Relaxed structures: P-4m2 AlInAs2(100) [zincblende (110)] on Fm-3m HfO2(110)

3 cells of AlInAs2(100) on 4 of HfO2(110), with [011] along [1-10]; the film is strained by −0.6% and −1.4% in the plane and +0.8% along its normal. The learned potential PET-MAD placed the film on the substrate, for up to three pairs of terminations. DFT then relaxed up to 6 Å on each side of the interface, with the rest of the substrate held and the rest of the film rigid, and the same atoms of each slab alone.

The interface (18 Al, 36 As, 44 Hf, 18 In and 88 O atoms), relaxed in r2SCAN+rVV10:
204
Lattice="7.1247 0 0 0 10.0759 0 0 0 57.6" pbc="T T F"
O 1.782 1.212 6.875
O 5.344 1.212 6.875
O 1.782 3.824 6.873
O 5.344 3.824 6.873
O 1.782 6.25 6.875
O 5.344 6.25 6.875
O 1.782 8.862 6.873
O 5.344 8.862 6.873
Hf 0.001 5.034 7.13
Hf 3.563 5.034 7.13
Hf 0.001 10.072 7.13
Hf 3.563 10.072 7.13
Hf 1.783 2.517 8.527
Hf 5.345 2.517 8.527
Hf 1.783 7.554 8.527
Hf 5.345 7.554 8.527
O 0.001 1.262 8.7
O 3.563 1.262 8.7
O 0.002 3.763 8.699
O 3.564 3.763 8.699
O 0.001 6.3 8.7
O 3.563 6.3 8.7
O 0.002 8.801 8.699
O 3.564 8.801 8.699
O 1.782 1.262 10.48
O 5.344 1.262 10.48
O 1.782 3.783 10.479
O 5.344 3.783 10.479
O 1.782 6.3 10.48
O 5.344 6.3 10.48
O 1.782 8.821 10.479
O 5.344 8.821 10.479
Hf 3.561 0 10.551
Hf 7.124 0 10.551
Hf 3.561 5.038 10.551
Hf 7.124 5.038 10.551
O 0 1.259 12.265
O 3.562 1.259 12.265
Hf 1.781 2.519 12.265
Hf 5.343 2.519 12.265
O 0 3.779 12.265
O 3.562 3.779 12.265
O 0 6.297 12.265
O 3.562 6.297 12.265
Hf 1.781 7.557 12.265
Hf 5.343 7.557 12.265
O 0 8.816 12.265
O 3.562 8.816 12.265
Hf 0 0 14.046
Hf 3.562 0 14.046
O 1.781 1.259 14.046
O 5.343 1.259 14.046
O 1.781 3.779 14.046
O 5.343 3.779 14.046
Hf 0 5.038 14.046
Hf 3.562 5.038 14.046
O 1.781 6.297 14.046
O 5.343 6.297 14.046
O 1.781 8.816 14.046
O 5.343 8.816 14.046
O 0 1.259 15.828
O 3.562 1.259 15.828
Hf 1.781 2.519 15.828
Hf 5.343 2.519 15.828
O 0 3.779 15.828
O 3.562 3.779 15.828
O 0 6.297 15.828
O 3.562 6.297 15.828
Hf 1.781 7.557 15.828
Hf 5.343 7.557 15.828
O 0 8.816 15.828
O 3.562 8.816 15.828
Hf 0 0 17.609
Hf 3.562 0 17.609
O 1.781 1.259 17.609
O 5.343 1.259 17.609
O 1.781 3.779 17.609
O 5.343 3.779 17.609
Hf 0 5.038 17.609
Hf 3.562 5.038 17.609
O 1.781 6.297 17.609
O 5.343 6.297 17.609
O 1.781 8.816 17.609
O 5.343 8.816 17.609
O 0 1.259 19.39
O 3.562 1.259 19.39
Hf 1.781 2.519 19.39
Hf 5.343 2.519 19.39
O 0 3.779 19.39
O 3.562 3.779 19.39
O 0 6.297 19.39
O 3.562 6.297 19.39
Hf 1.781 7.557 19.39
Hf 5.343 7.557 19.39
O 0 8.816 19.39
O 3.562 8.816 19.39
O 5.354 9.005 20.974
O 1.789 1.377 21.096
O 5.33 3.89 21.108
O 1.772 6.401 21.118
Hf 3.581 5.116 21.164
Hf 7.093 5.109 21.182
O 1.779 8.911 21.243
Hf 0.012 10.037 21.172
Hf 3.567 10.023 21.177
O 5.365 1.349 21.3
O 1.788 3.904 21.338
O 5.327 6.409 21.25
O 3.705 8.627 22.847
Hf 1.806 2.57 22.902
O 6.981 8.684 22.894
Hf 5.34 2.435 22.965
O 0.105 6.23 22.974
O 3.388 6.191 22.99
Hf 1.774 7.608 23.041
O 0.339 1.125 23.105
O 3.328 1.148 23.077
O 6.918 3.689 23.103
O 3.774 3.693 23.168
Hf 5.33 7.308 23.199
O 5.426 1.208 24.542
O 1.796 9.115 24.531
O 1.767 3.656 24.636
O 5.278 5.77 24.567
Hf 3.75 9.935 24.675
Hf 6.996 9.932 24.668
Hf 0.141 4.974 24.789
Hf 3.31 5.013 24.8
O 5.391 8.687 24.806
O 1.755 6.288 24.931
O 3.474 0.614 26.366
O 6.663 4.357 26.479
As 0.488 0.634 27.323
As 3.345 3.979 27.391
As 5.348 7.294 27.471
Al 2.838 1.521 27.674
Al 5.627 4.865 27.8
Al 0.262 8.387 28.076
In 1.987 4.837 29.51
In 6.449 1.497 29.578
In 4.24 8.246 29.626
As 3.966 0.765 29.727
As 1.754 7.44 29.728
As 6.638 4.062 29.831
As 0.678 0.599 31.692
As 3.14 3.985 31.727
Al 2.971 1.527 31.807
Al 5.429 4.869 31.795
As 5.476 7.327 31.757
Al 0.638 8.217 31.798
As 4.099 0.743 33.853
In 6.59 1.496 33.855
As 6.474 4.101 33.853
In 1.841 4.855 33.855
As 1.724 7.46 33.853
In 4.215 8.214 33.855
As 0.747 0.588 35.942
Al 3.025 1.497 35.941
As 3.122 3.947 35.942
Al 5.4 4.856 35.941
As 5.497 7.305 35.942
Al 0.65 8.214 35.941
As 4.099 0.743 38.028
In 6.59 1.496 38.029
As 6.474 4.101 38.028
In 1.841 4.855 38.029
As 1.724 7.46 38.028
In 4.215 8.214 38.029
As 0.747 0.588 40.116
Al 3.025 1.497 40.114
As 3.122 3.947 40.116
Al 5.4 4.856 40.114
As 5.497 7.305 40.116
Al 0.65 8.214 40.114
As 4.099 0.743 42.201
In 6.59 1.496 42.203
As 6.474 4.101 42.201
In 1.841 4.855 42.203
As 1.724 7.46 42.201
In 4.215 8.214 42.203
As 0.747 0.588 44.29
Al 3.025 1.497 44.288
As 3.122 3.947 44.29
Al 5.4 4.856 44.288
As 5.497 7.305 44.29
Al 0.65 8.214 44.288
In 6.576 1.507 46.348
In 1.826 4.865 46.348
In 4.201 8.224 46.348
As 4.076 0.757 46.389
As 6.451 4.115 46.389
As 1.701 7.474 46.389
As 0.744 0.595 48.453
Al 3.027 1.5 48.529
As 3.119 3.954 48.453
Al 5.402 4.858 48.529
As 5.494 7.313 48.453
Al 0.652 8.217 48.529
In 6.229 1.753 50.073
In 1.479 5.112 50.073
In 3.854 8.471 50.073
As 3.91 0.875 50.736
As 6.285 4.234 50.736
As 1.535 7.592 50.736

The strained slab of P-4m2 AlInAs2(100) [zincblende (110)] alone (18 Al, 36 As and 18 In atoms), relaxed in r2SCAN+rVV10:
72
Lattice="7.1247 0 0 0 10.0759 0 0 0 38.4" pbc="T T F"
As 0.619 0.756 7.479
As 2.994 4.114 7.479
As 5.369 7.473 7.479
Al 2.686 1.814 8.242
Al 5.06 5.173 8.242
Al 0.311 8.531 8.242
In 6.607 1.563 9.736
In 1.857 4.922 9.736
In 4.232 8.28 9.736
As 4.109 0.811 9.929
As 6.484 4.17 9.929
As 1.734 7.529 9.929
As 0.711 0.692 11.921
As 3.086 4.051 11.921
As 5.461 7.409 11.921
Al 2.999 1.592 11.983
Al 5.374 4.951 11.983
Al 0.625 8.31 11.983
As 4.087 0.823 14.039
In 6.578 1.577 14.04
As 6.462 4.182 14.039
In 1.828 4.936 14.04
As 1.712 7.54 14.039
In 4.203 8.294 14.04
As 0.735 0.669 16.127
Al 3.013 1.578 16.125
As 3.11 4.027 16.127
Al 5.388 4.936 16.125
As 5.485 7.386 16.127
Al 0.638 8.295 16.125
As 4.087 0.823 18.212
In 6.578 1.577 18.214
As 6.462 4.182 18.212
In 1.828 4.936 18.214
As 1.712 7.54 18.212
In 4.203 8.294 18.214
As 0.735 0.669 20.301
Al 3.013 1.578 20.299
As 3.11 4.027 20.301
Al 5.388 4.936 20.299
As 5.485 7.386 20.301
Al 0.638 8.295 20.299
As 4.087 0.823 22.386
In 6.578 1.577 22.388
As 6.462 4.182 22.386
In 1.828 4.936 22.388
As 1.712 7.54 22.386
In 4.203 8.294 22.388
As 0.735 0.669 24.475
Al 3.013 1.578 24.473
As 3.11 4.027 24.475
Al 5.388 4.936 24.473
As 5.485 7.386 24.475
Al 0.638 8.295 24.473
In 6.564 1.587 26.533
In 1.814 4.946 26.533
In 4.189 8.304 26.533
As 4.064 0.837 26.574
As 6.439 4.196 26.574
As 1.689 7.555 26.574
As 0.732 0.676 28.637
As 3.107 4.034 28.637
As 5.482 7.393 28.637
Al 3.015 1.58 28.714
Al 5.39 4.939 28.714
Al 0.64 8.298 28.714
In 6.217 1.834 30.258
In 1.467 5.193 30.258
In 3.842 8.551 30.258
As 3.898 0.956 30.921
As 6.273 4.314 30.921
As 1.523 7.673 30.921

The interface (18 Al, 36 As, 44 Hf, 18 In and 88 O atoms), relaxed in r2SCAN+rVV10:
204
Lattice="7.1247 0 0 0 10.0759 0 0 0 57.6" pbc="T T F"
O 1.782 1.212 6.922
O 5.344 1.212 6.922
O 1.782 3.824 6.919
O 5.344 3.824 6.919
O 1.782 6.25 6.922
O 5.344 6.25 6.922
O 1.782 8.862 6.919
O 5.344 8.862 6.919
Hf 0.001 5.034 7.176
Hf 3.563 5.034 7.176
Hf 0.001 10.072 7.176
Hf 3.563 10.072 7.176
Hf 1.783 2.517 8.574
Hf 5.345 2.517 8.574
Hf 1.783 7.554 8.574
Hf 5.345 7.554 8.574
O 0.001 1.262 8.746
O 3.563 1.262 8.746
O 0.002 3.763 8.745
O 3.564 3.763 8.745
O 0.001 6.3 8.746
O 3.563 6.3 8.746
O 0.002 8.801 8.745
O 3.564 8.801 8.745
O 1.782 1.262 10.526
O 5.344 1.262 10.526
O 1.782 3.783 10.526
O 5.344 3.783 10.526
O 1.782 6.3 10.526
O 5.344 6.3 10.526
O 1.782 8.821 10.526
O 5.344 8.821 10.526
Hf 3.561 0 10.598
Hf 7.124 0 10.598
Hf 3.561 5.038 10.598
Hf 7.124 5.038 10.598
O 0 1.259 12.311
O 3.562 1.259 12.311
Hf 1.781 2.519 12.311
Hf 5.343 2.519 12.311
O 0 3.779 12.311
O 3.562 3.779 12.311
O 0 6.297 12.311
O 3.562 6.297 12.311
Hf 1.781 7.557 12.311
Hf 5.343 7.557 12.311
O 0 8.816 12.311
O 3.562 8.816 12.311
Hf 0 0 14.092
Hf 3.562 0 14.092
O 1.781 1.259 14.092
O 5.343 1.259 14.092
O 1.781 3.779 14.092
O 5.343 3.779 14.092
Hf 0 5.038 14.092
Hf 3.562 5.038 14.092
O 1.781 6.297 14.092
O 5.343 6.297 14.092
O 1.781 8.816 14.092
O 5.343 8.816 14.092
O 0 1.259 15.874
O 3.562 1.259 15.874
Hf 1.781 2.519 15.874
Hf 5.343 2.519 15.874
O 0 3.779 15.874
O 3.562 3.779 15.874
O 0 6.297 15.874
O 3.562 6.297 15.874
Hf 1.781 7.557 15.874
Hf 5.343 7.557 15.874
O 0 8.816 15.874
O 3.562 8.816 15.874
Hf 0 0 17.655
Hf 3.562 0 17.655
O 1.781 1.259 17.655
O 5.343 1.259 17.655
O 1.781 3.779 17.655
O 5.343 3.779 17.655
Hf 0 5.038 17.655
Hf 3.562 5.038 17.655
O 1.781 6.297 17.655
O 5.343 6.297 17.655
O 1.781 8.816 17.655
O 5.343 8.816 17.655
O 0 1.259 19.436
O 3.562 1.259 19.436
Hf 1.781 2.519 19.436
Hf 5.343 2.519 19.436
O 0 3.779 19.436
O 3.562 3.779 19.436
O 0 6.297 19.436
O 3.562 6.297 19.436
Hf 1.781 7.557 19.436
Hf 5.343 7.557 19.436
O 0 8.816 19.436
O 3.562 8.816 19.436
O 1.765 1.002 20.998
O 1.793 6.016 20.973
O 5.342 8.723 21.143
O 5.324 3.677 21.157
Hf 3.523 5.035 21.249
Hf 0.066 10.014 21.156
Hf 3.51 10.05 21.157
O 5.422 1.134 21.32
Hf 0.009 5.063 21.251
O 1.746 8.587 21.337
O 1.857 3.577 21.448
O 5.273 6.212 21.387
O 3.448 1.393 22.845
Hf 5.439 2.48 22.899
O 0.187 6.434 22.902
Hf 5.316 7.707 23.014
O 3.601 8.923 22.973
O 6.988 8.963 23.043
O 6.921 3.917 23.123
O 0.268 1.425 23.157
O 3.184 6.378 23.24
O 3.916 3.876 23.296
Hf 1.869 2.771 23.387
Hf 1.705 7.787 23.372
O 5.322 6.341 24.442
Hf 3.621 0.229 24.53
O 1.797 4.379 24.582
Hf 6.897 0.143 24.735
O 5.322 1.484 24.684
Hf 7.061 5.291 24.707
O 1.775 9.359 24.708
O 5.277 9.039 24.838
Hf 3.761 5.126 24.903
O 2.428 1.764 25.167
O 0.973 6.927 25.332
O 5.536 4.252 25.672
As 4.784 7.184 27.28
In 0.243 7.759 27.268
As 0.127 0.344 27.409
In 2.327 1.676 27.408
As 2.549 4.199 27.445
In 5.082 4.668 27.817
As 3.875 0.379 29.236
As 1.575 7.108 29.436
Al 3.892 7.962 29.391
Al 6.187 1.133 29.457
As 6.527 3.573 29.574
Al 1.612 4.687 29.595
As 0.182 0.478 31.546
In 2.706 1.19 31.463
In 5.101 4.61 31.543
As 4.921 7.219 31.52
In 0.294 7.967 31.539
As 2.636 3.801 31.612
As 3.964 0.333 33.623
Al 6.242 1.242 33.622
As 6.339 3.691 33.623
Al 1.493 4.6 33.622
As 1.589 7.05 33.623
Al 3.867 7.959 33.622
As 0.192 0.487 35.709
In 2.683 1.241 35.711
As 2.567 3.846 35.709
In 5.058 4.6 35.711
As 4.941 7.205 35.709
In 0.308 7.958 35.711
As 3.964 0.333 37.797
Al 6.242 1.242 37.796
As 6.339 3.691 37.797
Al 1.493 4.6 37.796
As 1.589 7.05 37.797
Al 3.867 7.959 37.796
As 0.192 0.487 39.883
In 2.683 1.241 39.884
As 2.567 3.846 39.883
In 5.058 4.6 39.884
As 4.941 7.205 39.883
In 0.308 7.958 39.884
As 3.964 0.333 41.971
Al 6.242 1.242 41.969
As 6.339 3.691 41.971
Al 1.493 4.6 41.969
As 1.589 7.05 41.971
Al 3.867 7.959 41.969
As 0.192 0.487 44.056
In 2.683 1.241 44.058
As 2.567 3.846 44.056
In 5.058 4.6 44.058
As 4.941 7.205 44.056
In 0.308 7.958 44.058
Al 6.229 1.256 46.113
Al 1.48 4.615 46.113
Al 3.854 7.974 46.113
As 3.941 0.356 46.177
As 6.316 3.714 46.177
As 1.567 7.073 46.177
As 0.214 0.475 48.167
As 2.589 3.833 48.167
As 4.964 7.192 48.167
In 2.712 1.226 48.361
In 5.087 4.585 48.361
In 0.337 7.944 48.361
Al 5.915 1.477 49.854
Al 1.165 4.836 49.854
Al 3.54 8.194 49.854
As 3.849 0.419 50.617
As 6.224 3.778 50.617
As 1.474 7.137 50.617

The strained slab of P-4m2 AlInAs2(100) [zincblende (110)] alone (18 Al, 36 As and 18 In atoms), relaxed in r2SCAN+rVV10:
72
Lattice="7.1247 0 0 0 10.0759 0 0 0 38.4" pbc="T T F"
As 6.981 0.407 7.479
As 2.231 3.765 7.479
As 4.606 7.124 7.479
In 2.175 1.286 8.14
In 4.55 4.644 8.141
In 6.925 8.003 8.141
Al 6.098 1.031 9.686
Al 1.347 4.391 9.686
Al 3.722 7.749 9.686
As 3.813 0.128 9.761
As 6.188 3.486 9.762
As 1.438 6.846 9.762
As 0.022 0.289 11.826
As 2.396 3.647 11.826
As 4.771 7.006 11.826
In 2.522 1.039 11.868
In 4.897 4.397 11.868
In 0.147 7.756 11.868
As 3.816 0.121 13.926
Al 6.095 1.03 13.925
As 6.191 3.479 13.926
Al 1.345 4.388 13.925
As 1.441 6.838 13.926
Al 3.72 7.747 13.925
As 0.044 0.275 16.012
In 2.535 1.029 16.014
As 2.419 3.634 16.012
In 4.91 4.388 16.014
As 4.794 6.993 16.012
In 0.16 7.746 16.014
As 3.816 0.121 18.1
Al 6.095 1.03 18.099
As 6.191 3.479 18.1
Al 1.345 4.388 18.099
As 1.441 6.838 18.1
Al 3.72 7.747 18.099
As 0.044 0.275 20.186
In 2.535 1.029 20.188
As 2.419 3.634 20.186
In 4.91 4.388 20.188
As 4.794 6.993 20.186
In 0.16 7.746 20.188
As 3.816 0.121 22.274
Al 6.095 1.03 22.273
As 6.191 3.479 22.274
Al 1.345 4.388 22.273
As 1.441 6.838 22.274
Al 3.72 7.747 22.273
As 0.044 0.275 24.36
In 2.535 1.029 24.362
As 2.419 3.634 24.36
In 4.91 4.388 24.362
As 4.794 6.993 24.36
In 0.16 7.746 24.362
Al 6.082 1.044 26.416
Al 1.332 4.403 26.416
Al 3.707 7.762 26.416
As 3.794 0.144 26.48
As 6.169 3.503 26.48
As 1.419 6.861 26.48
As 0.066 0.263 28.471
As 2.441 3.622 28.471
As 4.816 6.98 28.471
In 2.564 1.014 28.665
In 4.939 4.373 28.665
In 0.189 7.732 28.665
Al 5.768 1.265 30.157
Al 1.018 4.624 30.157
Al 3.393 7.983 30.157
As 3.701 0.207 30.921
As 6.076 3.566 30.921
As 1.327 6.925 30.921
